Relaxed structures: Im-3m Cs(110) on Fd-3m LiZn(110)

2 cells of Cs(110) on 2 of LiZn(110), with [001] along [001]; the film is strained by −1.4% and −1.4% in the plane and +0.8% along its normal. The learned potential PET-MAD placed the film on the substrate, for up to three pairs of terminations. DFT then relaxed up to 6 Å on each side of the interface, with the rest of the substrate held and the rest of the film rigid, and the same atoms of each slab alone.

The interface (Cs6Li24Zn24), relaxed in r2SCAN+rVV10:
54
Lattice="0 6.0764 0 -8.5933 0 0 0 0 35.84" pbc="T T F"
Li -6.444 2.916 6.531
Li -2.147 2.916 6.531
Li -8.591 4.678 6.536
Li -4.294 4.678 6.536
Zn -6.444 0.119 6.809
Zn -2.147 0.119 6.809
Zn -8.592 1.4 6.813
Zn -4.295 1.4 6.813
Zn -4.297 3.077 8.714
Zn 0 3.077 8.714
Zn -6.445 4.522 8.713
Zn -2.148 4.522 8.713
Li -6.443 1.594 8.881
Li -2.147 1.594 8.881
Li -8.592 6.001 8.886
Li -4.295 6.001 8.886
Zn -4.296 1.546 10.88
Zn 0.001 1.546 10.88
Li -6.443 3.075 10.908
Li -2.146 3.075 10.908
Li -8.591 4.521 10.911
Li -4.295 4.521 10.911
Zn -6.443 6.05 10.88
Zn -2.147 6.05 10.88
Li -8.592 0.034 13.024
Li -4.291 0.04 12.961
Li -6.439 1.483 13.02
Li -2.148 1.492 13.021
Zn -8.588 3.002 13.026
Zn -4.294 3.006 13.043
Zn -6.439 4.594 13.046
Zn -2.15 4.59 13.044
Li -4.297 4.656 15.048
Li -6.405 3.018 15.13
Li -2.184 3.028 15.145
Li -8.585 4.522 15.106
Zn -4.293 1.475 15.196
Zn 0.001 1.586 15.225
Zn -6.468 0.009 15.272
Zn -2.119 6.074 15.254
Zn -4.292 3.14 17.105
Li -0.003 6.029 17.206
Zn -6.45 4.49 17.325
Zn -2.139 4.511 17.341
Li -2.144 1.579 17.435
Zn -0.009 3.119 17.383
Li -4.306 6 17.423
Li -6.444 1.621 17.46
Cs -8.329 5.645 20.515
Cs -3.971 3.198 20.569
Cs -0.438 2.908 25.025
Cs -4.735 5.947 25.025
Cs -4.734 2.907 29.409
Cs -0.437 5.945 29.409

The strained slab of Im-3m Cs(110) alone (Cs6), relaxed in r2SCAN+rVV10:
6
Lattice="0 6.0764 0 -8.5933 0 0 0 0 22.4" pbc="T T F"
Cs -4.807 2.921 6.813
Cs -0.51 5.959 6.813
Cs -0.51 2.921 11.203
Cs -4.807 5.959 11.203
Cs -4.806 2.919 15.587
Cs -0.509 5.957 15.587
